Relaxed crystal structures

HfVGe (I4/mmm), no spin, relaxed in r2SCAN:
{"group": "I4/mmm", "cell": {"a": 3.705, "c": 14.366}, "sites": [["Hf", "4e", 0, 0, 0.1768], ["V", "4c", 0, 0.5, 0], ["Ge", "4e", 0, 0, 0.3722]]}

HfFeSi (Pnma), no spin, relaxed in r2SCAN:
{"group": "Pnma", "cell": {"a": 6.325, "b": 3.97, "c": 6.846}, "sites": [["Hf", "4c", 0.01, 0.25, 0.1986], ["Fe", "4c", 0.3442, 0.25, 0.9403], ["Si", "4c", 0.2086, 0.25, 0.6074]]}

HfCuGa (P63mc), relaxed in r2SCAN:
{"group": "P6_3mc", "cell": {"a": 4.157, "c": 6.454}, "sites": [["Hf", "2a", 0, 0, 0], ["Cu", "2b", "1/3", "2/3", 0.1909], ["Ga", "2b", "1/3", "2/3", 0.7729]]}
